Relaxed structures from a DFT study of the intrinsic stacking fault on (111) in a random fcc Cu0.667Zn0.333 alloy

They can include metastable forms and reference structures, such as a clean host or a free molecule. Learned potentials proposed many of the starting structures, and made any amorphous part.

The alloy (Cu48Zn24), relaxed in r2SCAN:
72
Lattice="7.7369 -4.4669 0 0 8.9338 0 -1.2895 0.7445 12.6196" pbc="T T T"
Zn 3.906 3.698 1.016
Cu 5.189 -2.959 1.081
Zn 1.269 -0.697 1.078
Cu 3.875 -0.727 1.097
Cu 6.435 -0.747 1.106
Cu -0.025 1.507 1.068
Cu 2.571 1.491 1.083
Cu 5.164 1.479 1.092
Zn 1.233 3.695 1.07
Cu 6.446 3.721 1.072
Cu -0.037 5.948 1.093
Zn 2.615 5.958 1.093
Cu 3.88 -2.209 3.183
Cu 6.431 -2.197 3.185
Cu 2.574 0.004 3.182
Cu 5.167 -0.001 3.174
Zn -0.023 0.057 3.166
Zn 3.854 2.207 3.173
Cu 6.438 2.227 3.191
Cu 1.266 2.253 3.188
Cu 2.565 4.446 3.19
Cu -0.026 4.452 3.191
Zn 5.14 4.514 3.202
Zn 1.269 6.644 3.19
Cu 6.441 -3.715 5.292
Zn 2.622 -1.507 5.27
Cu 5.186 -1.491 5.263
Zn 3.91 0.737 5.293
Cu 6.458 0.714 5.272
Zn 1.27 0.811 5.321
Cu -0.024 2.989 5.265
Cu 2.581 2.995 5.277
Cu 5.136 2.99 5.299
Cu 1.282 5.18 5.276
Cu 3.872 5.199 5.282
Zn -0.068 7.406 5.344
Zn 5.205 -2.959 7.359
Cu 6.454 -0.753 7.387
Cu 1.29 -0.727 7.389
Cu 3.883 -0.749 7.405
Cu 0.01 1.476 7.406
Cu 2.595 1.477 7.398
Zn 5.201 1.479 7.392
Zn 1.258 3.675 7.354
Cu 3.873 3.726 7.389
Cu 6.456 3.729 7.41
Cu -0.007 5.931 7.393
Zn 2.577 5.96 7.364
Cu 3.89 -2.235 9.477
Cu 6.463 -2.218 9.492
Cu 0.016 0.023 9.482
Cu 2.592 -0.008 9.474
Cu 5.176 -0.03 9.491
Cu 1.274 2.234 9.468
Zn 3.861 2.197 9.501
Cu 6.443 2.211 9.482
Cu -0.024 4.452 9.494
Zn 5.22 4.476 9.533
Zn 1.248 6.73 9.457
Zn 2.56 4.453 9.551
Cu 6.449 -3.693 11.605
Zn 2.647 -1.517 11.583
Cu 5.201 -1.502 11.584
Zn 3.928 0.742 11.636
Cu 6.441 0.728 11.585
Zn 1.286 0.806 11.559
Cu 0.004 2.997 11.573
Cu 2.576 2.978 11.602
Cu 5.135 2.983 11.615
Cu 1.271 5.218 11.584
Cu 3.907 5.217 11.601
Zn -0.092 7.427 11.584

The alloy (Cu48Zn24), relaxed in r2SCAN:
72
Lattice="7.7369 -4.4669 0 0 8.9338 0 0 -1.489 12.6155" pbc="T T T"
Zn 2.516 2.931 1.044
Zn 5.188 2.961 1.046
Cu 6.467 -3.707 1.08
Cu 5.187 -1.491 1.079
Cu 7.717 -1.486 1.066
Zn 2.588 -1.426 1.108
Cu 6.485 0.743 1.09
Cu 1.256 0.755 1.081
Cu 3.867 0.76 1.075
Cu 7.729 3.004 1.077
Cu 1.277 5.209 1.083
Zn 3.904 5.231 1.076
Zn 5.143 -0.007 3.146
Cu 7.731 -4.445 3.186
Cu 3.873 -2.233 3.182
Cu 6.46 -2.244 3.168
Cu 2.561 0.04 3.189
Cu 7.727 -0.025 3.189
Cu 1.266 2.214 3.182
Cu 3.85 2.231 3.186
Zn 6.435 2.262 3.215
Zn 2.563 4.426 3.18
Cu 5.171 4.48 3.175
Zn 1.267 6.722 3.167
Cu 6.477 -3.726 5.263
Zn 5.203 -1.49 5.28
Zn 2.559 -1.418 5.304
Cu 1.263 0.755 5.271
Cu 3.875 0.764 5.276
Cu 6.424 0.753 5.299
Cu 0.01 2.94 5.275
Cu 2.568 2.949 5.274
Cu 5.159 2.964 5.281
Cu 7.735 2.98 5.292
Zn 1.217 5.166 5.344
Zn 3.914 5.193 5.27
Zn 2.547 1.443 7.349
Zn 6.496 3.739 7.348
Cu 5.175 -2.978 7.401
Cu 1.298 -0.76 7.4
Cu 3.882 -0.757 7.388
Zn 6.489 -0.753 7.389
Cu 0.006 1.481 7.39
Cu 5.159 1.494 7.387
Cu 1.281 3.699 7.396
Zn 3.867 3.729 7.363
Cu 0.004 5.96 7.409
Cu 2.577 5.975 7.381
Cu 6.463 -2.26 9.498
Cu 3.874 -2.235 9.467
Cu 0.007 0.012 9.49
Cu 2.556 -0.002 9.462
Zn 5.147 -0.038 9.49
Cu 1.267 2.218 9.498
Zn 6.503 2.241 9.527
Cu 0 4.445 9.489
Zn 2.535 4.497 9.458
Cu 5.182 4.466 9.467
Cu 1.3 6.719 9.477
Zn 3.843 2.226 9.55
Zn 3.934 5.187 11.548
Cu 6.481 -3.738 11.583
Zn 5.22 -1.487 11.631
Zn 2.542 -1.414 11.559
Cu 6.443 0.738 11.593
Cu 1.265 0.765 11.563
Cu 3.858 0.753 11.588
Cu 0.011 2.956 11.591
Cu 2.562 2.979 11.599
Cu 5.189 2.978 11.597
Cu 7.728 3.003 11.602
Zn 1.21 5.192 11.608

The alloy (Cu48Zn24), relaxed in r2SCAN:
72
Lattice="7.7369 -4.4669 0 0 8.9338 0 1.2895 0.7445 12.6158" pbc="T T T"
Zn 5.195 2.952 1.005
Cu 5.181 -1.487 1.089
Cu 7.714 -1.489 1.058
Cu 3.86 0.742 1.073
Cu 6.477 0.729 1.083
Cu 1.263 0.762 1.066
Zn 2.513 2.957 1.072
Cu 7.729 2.987 1.085
Cu 1.26 5.209 1.081
Zn 3.904 5.206 1.068
Cu 6.47 5.234 1.073
Zn 2.578 7.484 1.096
Cu 6.459 -0.75 3.147
Zn 5.136 1.45 3.144
Cu 7.722 -2.937 3.166
Cu 3.859 -0.752 3.18
Cu 2.548 1.5 3.179
Cu 7.74 1.492 3.178
Cu 1.256 3.715 3.169
Cu 3.859 3.695 3.176
Zn 6.426 3.764 3.199
Zn 2.569 5.891 3.207
Cu 5.158 5.961 3.171
Zn 1.261 8.245 3.191
Zn 5.198 -1.506 5.235
Cu 7.759 -1.484 5.259
Cu 1.273 0.763 5.283
Zn 3.816 0.798 5.312
Zn 6.507 0.756 5.274
Cu 2.549 2.989 5.26
Cu 5.166 2.981 5.275
Cu 7.735 2.996 5.307
Cu 1.309 5.183 5.291
Cu 3.884 5.183 5.277
Cu 6.462 5.206 5.278
Zn 2.551 7.422 5.334
Zn 3.835 3.679 7.345
Zn 7.788 -2.958 7.351
Cu 3.876 -0.726 7.39
Cu 6.46 -0.739 7.388
Cu 2.581 1.481 7.405
Cu 5.168 1.477 7.381
Zn 7.783 1.487 7.393
Cu 1.294 3.716 7.395
Cu 6.45 3.73 7.388
Cu 2.578 5.938 7.389
Zn 5.164 5.968 7.357
Cu 1.304 8.195 7.402
Cu 6.474 -2.231 9.46
Cu 2.591 0.018 9.475
Cu 5.166 0.001 9.469
Cu 7.749 -0.026 9.49
Cu 1.298 2.246 9.499
Cu 3.846 2.235 9.458
Zn 6.431 2.198 9.485
Cu 2.554 4.451 9.492
Zn 5.133 4.458 9.546
Zn 7.797 4.474 9.517
Cu 1.292 6.676 9.487
Zn 3.827 6.728 9.456
Zn 5.226 -1.518 11.548
Cu 7.77 -1.502 11.582
Zn 6.504 0.746 11.63
Cu 1.28 0.763 11.607
Zn 3.831 0.817 11.551
Cu 2.56 3 11.571
Cu 5.136 2.982 11.59
Cu 7.733 2.968 11.584
Cu 1.298 5.185 11.591
Cu 3.849 5.211 11.591
Cu 6.482 5.214 11.585
Zn 2.497 7.422 11.605

The alloy (Cu48Zn24), relaxed in r2SCAN:
72
Lattice="7.7369 -4.4669 0 0 8.9338 0 -1.2895 0.7445 12.618" pbc="T T T"
Zn 5.2 2.952 1.009
Cu 6.473 -3.702 1.065
Cu 5.183 -1.488 1.088
Zn 2.582 -1.448 1.082
Cu 3.869 0.749 1.081
Cu 6.473 0.727 1.087
Cu 1.269 0.769 1.06
Cu -0.022 2.981 1.061
Zn 2.516 2.96 1.069
Cu 1.26 5.207 1.072
Zn 3.912 5.208 1.064
Cu -0.005 7.455 1.075
Cu 5.171 -2.964 3.169
Cu 6.461 -0.756 3.15
Zn 1.27 -0.678 3.16
Cu 3.876 -0.741 3.166
Cu -0.01 1.528 3.155
Cu 2.565 1.508 3.18
Zn 5.143 1.463 3.174
Cu 1.26 3.706 3.172
Cu 3.86 3.7 3.174
Zn 6.428 3.775 3.203
Cu -0.008 5.948 3.162
Zn 2.558 5.891 3.176
Zn 3.911 6.669 5.235
Cu 6.495 -2.248 5.255
Cu -0.015 0.023 5.294
Zn 5.216 -0.029 5.281
Zn 2.568 0.057 5.313
Cu 1.286 2.241 5.251
Cu 6.42 2.245 5.274
Cu 3.856 2.258 5.281
Cu 2.576 4.441 5.266
Cu -0.004 4.451 5.252
Cu 5.155 4.452 5.29
Zn 1.191 6.684 5.304
Zn 1.259 3.685 7.341
Zn 5.244 -2.975 7.372
Cu 6.463 -0.753 7.404
Cu 1.283 -0.73 7.385
Cu 3.875 -0.746 7.397
Cu 0.025 1.472 7.38
Cu 2.571 1.488 7.392
Zn 5.165 1.494 7.375
Cu 3.872 3.726 7.388
Cu 6.472 3.708 7.375
Cu -0.027 5.942 7.388
Zn 2.594 5.964 7.367
Zn 1.244 6.73 9.447
Cu 3.901 -2.233 9.464
Cu 6.464 -2.222 9.501
Cu 0.009 0.018 9.469
Cu 2.579 0 9.473
Cu 5.171 -0.025 9.49
Cu 1.261 2.238 9.463
Zn 3.848 2.196 9.49
Cu 6.439 2.205 9.482
Cu -0.023 4.457 9.493
Zn 2.552 4.456 9.545
Zn 5.224 4.464 9.513
Zn 2.651 -1.519 11.544
Cu 6.44 -3.701 11.602
Cu 5.193 -1.498 11.582
Zn 3.925 0.747 11.629
Cu 6.456 0.722 11.592
Zn 1.25 0.823 11.552
Cu -0.02 3.007 11.57
Cu 2.558 2.985 11.595
Cu 5.155 2.967 11.586
Cu 1.274 5.216 11.587
Cu 3.905 5.211 11.578
Zn -0.083 7.423 11.592

The alloy (Cu48Zn24), relaxed in r2SCAN:
72
Lattice="7.7369 -4.4669 0 0 8.9338 0 0 -1.489 12.6172" pbc="T T T"
Zn 5.198 2.953 1
Cu 6.469 -3.701 1.063
Cu 5.185 -1.482 1.095
Cu 7.716 -1.485 1.068
Zn 2.582 -1.446 1.075
Cu 6.476 0.731 1.078
Cu 1.267 0.77 1.056
Cu 3.866 0.75 1.076
Zn 2.517 2.96 1.059
Cu 7.727 2.983 1.073
Cu 1.263 5.208 1.075
Zn 3.909 5.211 1.064
Cu 5.164 -2.961 3.174
Cu 7.718 -2.941 3.156
Zn 1.271 -0.685 3.155
Cu 3.873 -0.742 3.17
Cu 6.462 -0.748 3.158
Cu 2.559 1.509 3.176
Zn 5.152 1.461 3.158
Cu 1.263 3.705 3.171
Cu 3.857 3.699 3.171
Zn 6.428 3.774 3.196
Zn 2.565 5.897 3.176
Cu 0 5.951 3.173
Cu 1.263 2.24 5.242
Cu 7.729 -4.452 5.275
Zn 3.909 -2.258 5.268
Cu 6.474 -2.244 5.252
Zn 5.204 -0.01 5.276
Zn 2.56 0.062 5.308
Cu 3.877 2.246 5.255
Cu 6.431 2.251 5.275
Cu 0.016 4.44 5.251
Cu 2.572 4.435 5.259
Cu 5.157 4.453 5.278
Zn 1.223 6.668 5.332
Zn 2.544 2.918 7.314
Zn 6.489 -3.723 7.375
Cu 2.582 -1.483 7.383
Cu 5.176 -1.499 7.385
Cu 1.285 0.728 7.388
Cu 3.887 0.735 7.38
Zn 6.5 0.753 7.357
Cu 0.001 2.97 7.36
Cu 5.16 2.969 7.368
Cu 1.294 5.197 7.384
Zn 3.867 5.217 7.382
Cu 0.011 7.466 7.391
Cu 6.465 -2.256 9.492
Cu 3.865 -2.236 9.477
Zn 5.144 -0.056 9.47
Cu 0.026 0.011 9.504
Cu 2.559 0.006 9.45
Cu 7.717 -0.033 9.477
Cu 1.27 2.225 9.478
Zn 3.849 2.225 9.507
Zn 6.5 2.278 9.507
Zn 2.531 4.479 9.481
Cu 5.185 4.471 9.47
Cu 1.291 6.712 9.466
Zn 2.536 -1.408 11.544
Cu 6.484 -3.73 11.591
Zn 5.215 -1.486 11.628
Cu 6.438 0.741 11.565
Cu 1.27 0.776 11.566
Cu 3.851 0.751 11.574
Cu 0.011 2.953 11.593
Cu 2.566 2.975 11.586
Cu 5.186 2.979 11.578
Cu 7.729 2.998 11.607
Zn 1.201 5.191 11.597
Zn 3.941 5.186 11.554

The alloy (Cu48Zn24), relaxed in r2SCAN:
72
Lattice="7.7369 -4.4669 0 0 8.9338 0 1.2895 0.7445 12.6174" pbc="T T T"
Zn 5.203 2.958 1.002
Cu 5.181 -1.479 1.073
Cu 7.711 -1.487 1.073
Cu 3.872 0.749 1.069
Cu 6.478 0.733 1.08
Cu 1.257 0.763 1.066
Zn 2.515 2.956 1.058
Cu 7.734 2.983 1.072
Cu 1.266 5.204 1.072
Zn 3.915 5.213 1.057
Cu 6.468 5.231 1.057
Zn 2.589 7.484 1.081
Cu 6.457 -0.746 3.149
Cu 7.719 -2.943 3.156
Cu 3.875 -0.74 3.161
Cu 2.563 1.507 3.172
Zn 5.148 1.465 3.158
Cu 7.733 1.481 3.174
Cu 1.261 3.705 3.169
Cu 3.855 3.7 3.171
Zn 6.431 3.774 3.193
Zn 2.563 5.893 3.175
Cu 5.166 5.977 3.162
Zn 1.273 8.245 3.156
Cu 6.477 -2.235 5.24
Cu 1.269 2.244 5.244
Zn 5.203 -0.005 5.277
Cu 7.748 -0.027 5.253
Zn 2.562 0.064 5.303
Cu 3.872 2.25 5.265
Cu 6.427 2.251 5.283
Cu 2.569 4.434 5.261
Cu 5.16 4.457 5.267
Cu 7.732 4.477 5.278
Zn 1.219 6.662 5.329
Zn 3.911 6.681 5.254
Zn 2.542 2.926 7.345
Zn 6.491 5.235 7.341
Cu 5.167 -1.487 7.383
Cu 7.742 -1.496 7.356
Cu 1.294 0.732 7.383
Cu 3.876 0.729 7.379
Zn 6.501 0.742 7.37
Cu 5.16 2.985 7.368
Cu 7.745 2.989 7.392
Cu 1.285 5.189 7.38
Zn 3.861 5.216 7.351
Cu 2.575 7.458 7.376
Zn 5.155 1.451 9.45
Cu 7.745 -2.954 9.472
Cu 6.473 -0.761 9.455
Cu 3.863 -0.749 9.467
Cu 2.546 1.478 9.467
Cu 7.757 1.486 9.476
Cu 1.264 3.71 9.482
Zn 3.841 3.707 9.536
Zn 6.5 3.736 9.508
Zn 2.541 5.976 9.469
Cu 5.161 5.95 9.45
Cu 1.299 8.217 9.467
Zn 5.209 -1.522 11.515
Cu 7.755 -1.498 11.584
Cu 1.255 0.756 11.579
Zn 3.81 0.805 11.578
Zn 6.524 0.758 11.602
Cu 2.533 2.983 11.589
Cu 5.16 2.973 11.585
Cu 7.759 2.976 11.58
Cu 1.312 5.184 11.596
Cu 3.874 5.206 11.582
Cu 6.467 5.21 11.559
Zn 2.526 7.434 11.592

The alloy (Cu48Zn24), relaxed in r2SCAN:
72
Lattice="7.7347 -4.4656 0 0 8.9312 0 -1.2891 0.7443 12.6115" pbc="T T T"
Zn 6.424 3.681 1.046
Zn 1.348 -0.693 1.081
Cu 3.865 -0.693 1.093
Zn 6.385 -0.714 1.124
Zn 0.008 1.529 1.08
Cu 2.6 1.526 1.084
Cu 5.139 1.491 1.088
Cu 1.274 3.728 1.072
Cu 3.879 3.704 1.088
Cu 5.155 5.941 1.086
Cu -0.011 5.954 1.072
Cu 2.575 5.96 1.075
Zn 2.562 4.415 3.116
Zn 3.907 -2.182 3.157
Cu 6.447 -2.228 3.192
Cu -0.001 0.02 3.19
Cu 2.583 0.03 3.206
Cu 5.149 0.028 3.211
Cu 1.282 2.215 3.174
Cu 3.872 2.2 3.181
Cu 6.421 2.214 3.19
Zn 5.188 4.439 3.222
Cu -0.02 4.476 3.174
Zn 1.224 6.721 3.157
Zn -0.067 2.961 5.249
Cu 5.135 -1.493 5.295
Zn 2.591 -1.436 5.338
Cu 1.273 0.742 5.281
Cu 3.889 0.738 5.297
Cu 6.415 0.736 5.27
Zn 2.609 2.9 5.267
Cu 5.172 2.952 5.289
Zn 1.283 5.204 5.287
Cu 3.87 5.207 5.285
Cu 6.443 5.199 5.288
Cu -0.011 7.449 5.263
Cu 5.153 -2.975 7.369
Cu 6.404 -0.759 7.379
Cu 1.293 -0.722 7.391
Cu 3.875 -0.734 7.395
Zn 0.024 1.506 7.42
Cu 2.596 1.46 7.403
Cu 5.14 1.461 7.384
Cu 1.301 3.704 7.376
Zn 3.836 3.715 7.397
Zn 6.452 3.717 7.362
Zn -0.037 5.928 7.355
Cu 2.578 5.958 7.382
Zn 3.915 -2.206 9.456
Cu 6.456 -2.241 9.495
Cu 0.018 0.022 9.505
Cu 2.591 0.019 9.485
Cu 5.15 0.017 9.478
Cu 1.326 2.217 9.494
Cu 3.867 2.216 9.483
Cu 6.437 2.218 9.477
Zn -0.003 4.388 9.46
Cu 2.586 4.449 9.497
Zn 5.181 4.446 9.548
Zn 1.299 6.729 9.454
Cu 6.458 -3.691 11.596
Cu 5.169 -1.494 11.585
Zn 2.625 -1.435 11.645
Zn 6.399 0.725 11.585
Cu 1.309 0.781 11.577
Cu 3.854 0.767 11.577
Cu 0.022 2.956 11.578
Cu 2.605 2.962 11.587
Cu 5.13 2.958 11.578
Zn 1.335 5.15 11.64
Cu 3.877 5.214 11.594
Zn -0.041 7.483 11.586

The alloy (Cu48Zn24), relaxed in r2SCAN:
72
Lattice="7.7347 -4.4656 0 0 8.9312 0 0 -1.4885 12.617" pbc="T T T"
Cu 6.446 -3.696 1.048
Cu 3.884 0.738 1.047
Cu 5.137 2.984 1.046
Cu 1.263 5.236 1.043
Zn 2.625 -1.496 1.136
Cu 5.176 -1.482 1.093
Zn 7.715 -1.456 1.109
Zn 1.318 0.779 1.088
Cu 6.406 0.753 1.086
Cu 2.584 2.982 1.058
Zn 7.674 2.988 1.08
Cu 3.892 5.218 1.077
Zn 3.854 2.183 3.108
Zn 2.514 4.515 3.113
Zn 5.197 4.505 3.149
Cu 7.732 -4.454 3.178
Cu 3.879 -2.224 3.213
Cu 6.447 -2.229 3.196
Cu 2.572 -0.016 3.19
Cu 5.158 -0.043 3.179
Cu 7.714 -0.005 3.195
Zn 6.463 2.182 3.227
Cu 1.276 2.25 3.186
Cu 1.278 6.722 3.188
Cu 6.423 -3.73 5.293
Cu 2.562 -1.496 5.285
Cu 5.18 -1.5 5.296
Cu 7.699 -1.498 5.271
Zn 1.219 0.727 5.252
Zn 3.897 0.663 5.268
Cu 6.459 0.712 5.297
Zn 2.57 2.978 5.276
Cu 5.157 2.972 5.28
Cu 7.731 2.967 5.282
Cu 1.281 5.217 5.259
Zn 3.878 5.258 5.334
Cu 5.161 -2.965 7.39
Cu 7.69 -2.995 7.376
Cu 3.884 -0.768 7.406
Cu 6.424 -0.773 7.386
Zn 1.314 -0.724 7.42
Cu 2.587 1.473 7.371
Zn 5.126 1.484 7.394
Zn 1.252 3.692 7.351
Cu 3.869 3.724 7.372
Cu 6.443 3.72 7.364
Zn 0.009 5.951 7.357
Cu 2.582 5.978 7.39
Zn 2.591 4.49 9.437
Zn 5.207 4.487 9.444
Cu 3.881 -2.211 9.485
Cu 6.439 -2.216 9.476
Cu 0.01 -0.009 9.5
Cu 2.611 -0.015 9.502
Cu 5.156 -0.015 9.499
Cu 7.725 -0.011 9.472
Zn 1.282 2.158 9.455
Cu 3.873 2.218 9.491
Cu 1.307 6.724 9.504
Zn 6.471 2.212 9.553
Cu 6.466 -3.722 11.586
Cu 2.595 -1.463 11.584
Cu 5.147 -1.463 11.58
Zn 7.666 -1.485 11.579
Cu 1.298 0.725 11.579
Cu 3.886 0.731 11.581
Cu 6.417 0.743 11.595
Zn 2.629 2.925 11.625
Cu 5.18 2.977 11.599
Zn 1.258 5.26 11.561
Zn 3.943 5.254 11.613
Cu 0.012 7.477 11.6

The alloy (Cu48Zn24), relaxed in r2SCAN:
72
Lattice="7.7347 -4.4656 0 0 8.9312 0 1.2891 0.7443 12.6197" pbc="T T T"
Cu 5.144 2.974 1.044
Cu 6.439 5.213 1.043
Zn 7.71 -1.467 1.105
Cu 5.172 -1.447 1.07
Cu 6.411 0.745 1.077
Zn 1.308 0.778 1.078
Cu 3.885 0.773 1.063
Zn 7.68 2.949 1.068
Cu 2.572 2.968 1.056
Cu 1.282 5.212 1.061
Cu 3.878 5.22 1.071
Zn 2.622 7.469 1.093
Zn 3.833 3.659 3.085
Zn 5.208 6.011 3.125
Cu 7.753 -2.973 3.196
Cu 3.877 -0.713 3.176
Cu 6.45 -0.709 3.187
Cu 2.576 1.461 3.182
Cu 5.154 1.468 3.163
Cu 7.711 1.467 3.176
Cu 1.261 3.715 3.168
Zn 6.489 3.719 3.193
Zn 2.511 5.959 3.187
Cu 1.298 8.195 3.186
Cu 7.709 -1.489 5.278
Zn 5.174 -1.433 5.308
Cu 1.275 0.727 5.267
Cu 3.846 0.735 5.283
Cu 6.46 0.742 5.291
Zn 5.168 2.899 5.287
Zn 2.492 2.95 5.271
Cu 7.749 2.964 5.277
Cu 1.242 5.202 5.275
Zn 3.878 5.202 5.29
Cu 6.46 5.214 5.288
Cu 2.58 7.453 5.26
Zn 2.538 5.929 7.344
Cu 7.739 -2.972 7.366
Cu 3.878 -0.724 7.385
Cu 6.452 -0.733 7.385
Zn 2.599 1.505 7.421
Cu 5.17 1.462 7.406
Cu 7.709 1.47 7.386
Cu 1.24 3.709 7.382
Cu 3.875 3.709 7.382
Zn 6.42 3.717 7.394
Cu 5.168 5.963 7.374
Zn 1.302 8.185 7.351
Zn 6.5 -2.212 9.445
Zn 3.881 6.724 9.43
Cu 2.598 0.022 9.497
Cu 5.172 0.018 9.479
Cu 7.725 0.017 9.475
Cu 1.299 2.222 9.501
Cu 3.902 2.217 9.5
Cu 6.441 2.218 9.495
Zn 2.569 4.394 9.456
Cu 5.163 4.45 9.493
Cu 1.278 6.685 9.469
Zn 7.763 4.443 9.551
Cu 7.752 -1.493 11.591
Zn 5.237 -1.446 11.606
Cu 1.304 0.768 11.6
Cu 3.887 0.775 11.576
Cu 6.43 0.776 11.58
Cu 2.582 2.957 11.575
Cu 5.172 2.966 11.587
Cu 7.704 2.973 11.593
Zn 1.219 5.208 11.582
Zn 3.915 5.154 11.627
Cu 6.467 5.207 11.604
Zn 2.548 7.481 11.551

The alloy (Cu48Zn24), relaxed in r2SCAN:
72
Lattice="7.7347 -4.4656 0 0 8.9312 0 -1.2891 0.7443 12.6221" pbc="T T T"
Cu 1.279 5.219 1.042
Zn 2.624 -1.452 1.078
Cu 5.175 -1.461 1.075
Cu 6.413 0.745 1.076
Zn 1.309 0.783 1.065
Cu 3.887 0.766 1.062
Zn -0.019 3.003 1.1
Cu 2.586 2.975 1.072
Cu 5.138 2.974 1.054
Cu 3.884 5.219 1.08
Cu 6.438 5.211 1.051
Zn -0.06 7.421 1.062
Zn 3.844 3.674 3.128
Zn 2.511 5.977 3.147
Zn 5.202 -2.925 3.154
Cu 1.286 -0.724 3.177
Cu 3.882 -0.721 3.18
Cu 6.45 -0.72 3.181
Cu 0.009 1.489 3.17
Cu 2.586 1.46 3.164
Cu 5.16 1.458 3.152
Cu 1.273 3.724 3.155
Zn 6.469 3.704 3.214
Cu -0.022 5.932 3.166
Zn 1.258 2.196 5.236
Cu 6.454 2.201 5.25
Cu -0.018 4.436 5.25
Zn 3.881 -2.172 5.329
Cu 6.441 -2.243 5.274
Cu 2.569 -0.006 5.267
Cu 5.186 -0.009 5.27
Zn 3.914 2.152 5.281
Zn 2.524 4.488 5.289
Cu 5.13 4.463 5.281
Cu 1.273 6.723 5.255
Cu -0.007 8.921 5.276
Zn 6.459 3.701 7.343
Zn -0.009 5.909 7.302
Cu 6.403 -0.76 7.371
Cu 1.311 -0.73 7.359
Cu 3.859 -0.714 7.387
Zn 0 1.513 7.412
Cu 2.578 1.475 7.396
Cu 5.147 1.465 7.392
Cu 1.282 3.707 7.383
Zn 3.83 3.71 7.422
Cu 5.166 5.947 7.384
Cu 2.576 5.964 7.373
Zn 3.921 -2.212 9.444
Zn 1.296 6.729 9.424
Cu 6.456 -2.24 9.509
Cu 0.022 0.024 9.478
Cu 2.588 0.022 9.483
Cu 5.143 0.01 9.478
Cu 1.32 2.224 9.498
Cu 3.862 2.213 9.498
Cu 6.435 2.216 9.457
Zn -0.016 4.4 9.456
Zn 5.187 4.439 9.549
Cu 2.58 4.456 9.507
Zn -0.033 7.49 11.538
Cu 6.458 -3.695 11.592
Zn 2.658 -1.452 11.604
Cu 5.174 -1.494 11.594
Zn 6.371 0.747 11.573
Cu 1.302 0.778 11.567
Cu 3.849 0.773 11.584
Cu 0.007 2.966 11.58
Cu 2.592 2.964 11.59
Cu 5.122 2.975 11.592
Zn 1.341 5.156 11.637
Cu 3.893 5.206 11.612

The alloy (Cu48Zn24), relaxed in r2SCAN:
72
Lattice="7.7347 -4.4656 0 0 8.9312 0 0 -1.4885 12.6166" pbc="T T T"
Cu 6.434 -3.724 1.048
Cu 5.139 2.974 1.039
Cu 1.28 5.22 1.045
Cu 5.175 -1.457 1.073
Zn 7.715 -1.461 1.105
Zn 2.622 -1.448 1.083
Cu 6.413 0.744 1.089
Zn 1.302 0.782 1.058
Cu 3.884 0.772 1.066
Cu 2.58 2.975 1.064
Zn 7.678 2.955 1.066
Cu 3.881 5.223 1.069
Zn 5.201 -2.922 3.148
Zn 3.848 3.671 3.101
Cu 1.283 -0.724 3.175
Cu 3.88 -0.718 3.182
Cu 6.451 -0.716 3.192
Cu 0.002 1.492 3.169
Cu 2.568 1.462 3.163
Cu 5.155 1.461 3.157
Cu 7.711 1.47 3.174
Cu 1.275 3.734 3.163
Zn 6.463 3.698 3.21
Zn 2.513 5.974 3.152
Zn 3.891 2.145 5.25
Zn 1.222 2.215 5.233
Cu 7.72 -4.474 5.264
Zn 3.886 -2.173 5.331
Cu 6.429 -2.229 5.279
Cu 2.566 -0.018 5.257
Cu 5.183 -0.008 5.272
Cu 7.714 -0.002 5.265
Cu 6.459 2.203 5.268
Zn 2.573 4.465 5.292
Cu 5.153 4.472 5.266
Cu 1.277 6.706 5.253
Zn 5.126 2.965 7.348
Zn 7.732 2.981 7.349
Cu 6.451 -3.7 7.353
Cu 2.592 -1.495 7.393
Cu 5.175 -1.484 7.396
Cu 7.711 -1.493 7.364
Zn 1.316 0.721 7.364
Cu 3.881 0.699 7.385
Cu 6.425 0.716 7.371
Cu 2.581 2.952 7.353
Zn 1.258 5.2 7.375
Cu 3.887 5.227 7.376
Zn 2.602 4.479 9.434
Cu 3.878 -2.206 9.476
Cu 6.44 -2.223 9.472
Cu 0.02 -0.009 9.492
Cu 2.6 -0.01 9.489
Cu 5.149 -0.021 9.491
Cu 7.713 -0.019 9.467
Zn 1.277 2.207 9.454
Cu 3.874 2.21 9.475
Zn 6.458 2.173 9.532
Zn 5.217 4.502 9.47
Cu 1.304 6.725 9.478
Zn 1.257 5.256 11.535
Cu 6.47 -3.728 11.593
Cu 2.59 -1.452 11.567
Cu 5.139 -1.457 11.587
Zn 7.66 -1.487 11.576
Cu 1.294 0.735 11.571
Cu 3.878 0.729 11.579
Cu 6.413 0.736 11.6
Zn 2.633 2.919 11.623
Cu 5.181 2.971 11.596
Zn 3.943 5.257 11.601
Cu 0.003 7.465 11.581
